Relaxed crystal structures

Ir2ZnSi (P4/mmm), relaxed in r2SCAN:
{"group": "P4/mmm", "cell": {"a": 2.863, "c": 6.51}, "sites": [["Ir", "2g", 0, 0, 0.2788], ["Zn", "1c", 0.5, 0.5, 0], ["Si", "1d", 0.5, 0.5, 0.5]]}
